Relaxed surfaces of WB (I41/amd)

Miller indices refer to the conventional cell with roughly a = 3.1 Å, c = 16.9 Å. A slab's termination, or an adsorbate's site, needn't be the most stable one. Unless it was free, the lattice is the bulk crystal's, which may come from another functional.

A (112) slab with NH2 added as an adsorbate (32 B, 2 H, 1 N and 32 W atoms), relaxed in r2SCAN with the first 32 atoms held:
67
Lattice="-8.8506 0 0 -4.4253 -8.731 0 0 0 21.9642" pbc="T T F"
B -9.386 -8.038 6.141
B -4.961 -8.038 6.141
B -10.528 -3.672 6.141
B -6.102 -3.672 6.141
B -7.142 -5.089 6.357
B -2.717 -5.089 6.357
B -8.346 -0.723 6.357
B -3.921 -0.723 6.357
W -11.62 -7.462 6.47
W -7.195 -7.462 6.47
W -8.294 -3.096 6.47
W -3.868 -3.096 6.47
W -9.384 -5.7 6.768
W -4.958 -5.7 6.768
W -6.105 -1.335 6.768
W -1.68 -1.335 6.768
B -11.594 -8.647 8.313
B -7.168 -8.647 8.313
B -8.32 -4.281 8.313
B -3.895 -4.281 8.313
W -9.366 -7.992 8.505
W -4.94 -7.992 8.505
W -10.548 -3.627 8.505
W -6.123 -3.627 8.505
W -11.579 -6.255 8.861
W -7.154 -6.255 8.861
W -8.335 -1.89 8.861
W -3.909 -1.89 8.861
B -9.383 -5.588 9.004
B -4.958 -5.588 9.004
B -6.106 -1.223 9.004
B -1.68 -1.223 9.004
B -10.532 -4.833 10.45
B -6.087 -4.841 10.458
B -4.959 -0.466 10.461
B -0.54 -0.474 10.457
W -11.583 -8.527 10.604
W -7.164 -8.526 10.601
W -8.327 -4.159 10.597
W -3.898 -4.142 10.578
W -9.37 -6.797 10.959
W -4.945 -6.804 10.962
W -6.106 -2.431 10.971
W -1.714 -2.427 10.977
B -11.607 -6.14 11.147
B -7.167 -6.14 11.154
B -8.32 -1.768 11.156
B -3.893 -1.763 11.154
W -10.539 -4.733 12.67
W -6.087 -4.727 12.678
W -4.949 -0.356 12.703
W -0.547 -0.341 12.693
W -11.634 -7.271 13.008
W -7.183 -7.333 12.995
B -8.337 -5.34 13.033
W -8.299 -2.97 12.983
B -7.151 -0.949 13.045
W -3.882 -2.985 13.081
B -2.72 -0.978 13.158
B -9.378 -6.756 13.314
B -4.951 -6.695 13.344
B -6.123 -2.369 13.328
B -1.66 -2.375 13.338
B -3.9 -5.23 13.724
N -3.895 -4.299 14.945
H -3.068 -4.272 15.53
H -4.73 -4.249 15.517

A (112) slab with NH2 added as an adsorbate (32 B, 2 H, 1 N and 32 W atoms), relaxed in r2SCAN with the first 32 atoms held:
67
Lattice="-8.8506 0 0 -4.4253 -8.731 0 0 0 21.9642" pbc="T T F"
B -9.386 -8.038 6.141
B -4.961 -8.038 6.141
B -10.528 -3.672 6.141
B -6.102 -3.672 6.141
B -7.142 -5.089 6.357
B -2.717 -5.089 6.357
B -8.346 -0.723 6.357
B -3.921 -0.723 6.357
W -11.62 -7.462 6.47
W -7.195 -7.462 6.47
W -8.294 -3.096 6.47
W -3.868 -3.096 6.47
W -9.384 -5.7 6.768
W -4.958 -5.7 6.768
W -6.105 -1.335 6.768
W -1.68 -1.335 6.768
B -11.594 -8.647 8.313
B -7.168 -8.647 8.313
B -8.32 -4.281 8.313
B -3.895 -4.281 8.313
W -9.366 -7.992 8.505
W -4.94 -7.992 8.505
W -10.548 -3.627 8.505
W -6.123 -3.627 8.505
W -11.579 -6.255 8.861
W -7.154 -6.255 8.861
W -8.335 -1.89 8.861
W -3.909 -1.89 8.861
B -9.383 -5.588 9.004
B -4.958 -5.588 9.004
B -6.106 -1.223 9.004
B -1.68 -1.223 9.004
B -6.095 -4.84 10.446
B -4.955 -0.464 10.443
B -10.531 -4.833 10.461
B -0.542 -0.464 10.462
W -11.588 -8.519 10.612
W -7.159 -8.533 10.607
W -8.331 -4.165 10.607
W -3.897 -4.164 10.601
W -9.388 -6.796 10.964
W -4.939 -6.803 10.964
W -6.112 -2.432 10.953
W -1.683 -2.409 10.983
B -7.179 -6.149 11.14
B -3.89 -1.779 11.144
B -11.606 -6.14 11.157
B -8.309 -1.733 11.19
W -10.543 -4.741 12.703
W -6.117 -4.713 12.676
B -7.128 -1.082 12.665
W -4.935 -0.355 12.672
W -0.529 -0.32 12.782
W -7.204 -7.319 12.995
W -8.316 -3.013 12.969
W -3.874 -2.943 12.995
W -11.641 -7.339 13.078
B -8.353 -5.352 13.097
B -3.927 -5.312 13.119
B -5.041 -6.64 13.246
B -2.709 -0.957 13.185
B -9.4 -6.766 13.342
B -6.115 -2.411 13.295
B -1.674 -2.387 13.351
N -12.676 -8.461 14.622
H -7.728 -0.477 15.066
H -4.371 -7.967 15.317

A (112) slab with NH2 added as an adsorbate (32 B, 2 H, 1 N and 32 W atoms), relaxed in r2SCAN with the first 32 atoms held:
67
Lattice="-8.8506 0 0 -4.4253 -8.731 0 0 0 21.9642" pbc="T T F"
B -9.386 -8.038 6.141
B -4.961 -8.038 6.141
B -10.528 -3.672 6.141
B -6.102 -3.672 6.141
B -7.142 -5.089 6.357
B -2.717 -5.089 6.357
B -8.346 -0.723 6.357
B -3.921 -0.723 6.357
W -11.62 -7.462 6.47
W -7.195 -7.462 6.47
W -8.294 -3.096 6.47
W -3.868 -3.096 6.47
W -9.384 -5.7 6.768
W -4.958 -5.7 6.768
W -6.105 -1.335 6.768
W -1.68 -1.335 6.768
B -11.594 -8.647 8.313
B -7.168 -8.647 8.313
B -8.32 -4.281 8.313
B -3.895 -4.281 8.313
W -9.366 -7.992 8.505
W -4.94 -7.992 8.505
W -10.548 -3.627 8.505
W -6.123 -3.627 8.505
W -11.579 -6.255 8.861
W -7.154 -6.255 8.861
W -8.335 -1.89 8.861
W -3.909 -1.89 8.861
B -9.383 -5.588 9.004
B -4.958 -5.588 9.004
B -6.106 -1.223 9.004
B -1.68 -1.223 9.004
B -6.098 -4.838 10.449
B -4.962 -0.467 10.446
B -0.542 -0.462 10.449
B -10.527 -4.837 10.452
W -11.588 -8.521 10.577
W -7.165 -8.526 10.594
W -8.325 -4.162 10.598
W -3.904 -4.17 10.606
W -9.396 -6.795 10.981
W -4.922 -6.799 10.986
W -6.117 -2.421 10.967
W -1.695 -2.43 10.963
B -7.171 -6.148 11.14
B -3.893 -1.773 11.144
B -11.605 -6.144 11.176
B -8.313 -1.749 11.167
W -10.516 -4.714 12.681
W -6.133 -4.724 12.682
W -4.945 -0.346 12.674
W -0.571 -0.344 12.679
B -7.159 -1.009 12.846
B -3.923 -5.367 12.918
W -7.199 -7.314 12.994
W -8.318 -2.981 12.99
W -3.878 -2.947 12.989
B -2.732 -0.963 13.121
W -11.613 -7.328 13.23
B -8.343 -5.326 13.171
B -4.996 -6.756 13.317
B -9.36 -6.747 13.332
B -6.111 -2.398 13.301
B -1.685 -2.378 13.324
N -11.628 -7.52 15.19
H -10.797 -7.646 15.749
H -12.453 -7.481 15.769

A (112) slab (32 B and 32 W atoms), relaxed in r2SCAN with the first 32 atoms held:
64
Lattice="-8.8506 0 0 -4.4253 -8.731 0 0 0 21.9642" pbc="T T F"
B -9.386 -8.038 6.141
B -4.961 -8.038 6.141
B -10.528 -3.672 6.141
B -6.102 -3.672 6.141
B -7.142 -5.089 6.357
B -2.717 -5.089 6.357
B -8.346 -0.723 6.357
B -3.921 -0.723 6.357
W -11.62 -7.462 6.47
W -7.195 -7.462 6.47
W -8.294 -3.096 6.47
W -3.868 -3.096 6.47
W -9.384 -5.7 6.768
W -4.958 -5.7 6.768
W -6.105 -1.335 6.768
W -1.68 -1.335 6.768
B -11.594 -8.647 8.313
B -7.168 -8.647 8.313
B -8.32 -4.281 8.313
B -3.895 -4.281 8.313
W -9.366 -7.992 8.505
W -4.94 -7.992 8.505
W -10.548 -3.627 8.505
W -6.123 -3.627 8.505
W -11.579 -6.255 8.861
W -7.154 -6.255 8.861
W -8.335 -1.89 8.861
W -3.909 -1.89 8.861
B -9.383 -5.588 9.004
B -4.958 -5.588 9.004
B -6.106 -1.223 9.004
B -1.68 -1.223 9.004
B -10.529 -4.83 10.456
B -6.103 -4.83 10.456
B -4.96 -0.465 10.457
B -0.535 -0.465 10.457
W -11.58 -8.526 10.603
W -7.155 -8.526 10.603
W -8.334 -4.161 10.603
W -3.908 -4.16 10.603
W -9.366 -6.791 10.961
W -4.94 -6.791 10.961
W -6.123 -2.425 10.961
W -1.697 -2.425 10.961
B -11.593 -6.134 11.151
B -7.168 -6.134 11.151
B -8.321 -1.768 11.151
B -3.896 -1.769 11.151
W -10.532 -4.714 12.692
W -6.107 -4.714 12.692
W -4.956 -0.349 12.692
W -0.531 -0.349 12.692
W -11.619 -7.319 12.993
W -7.194 -7.319 12.993
W -8.295 -2.953 12.993
W -3.869 -2.954 12.993
B -8.346 -5.327 13.089
B -3.921 -5.326 13.09
B -7.142 -0.961 13.09
B -2.717 -0.961 13.092
B -9.384 -6.747 13.32
B -4.959 -6.747 13.321
B -6.104 -2.382 13.321
B -1.679 -2.382 13.32
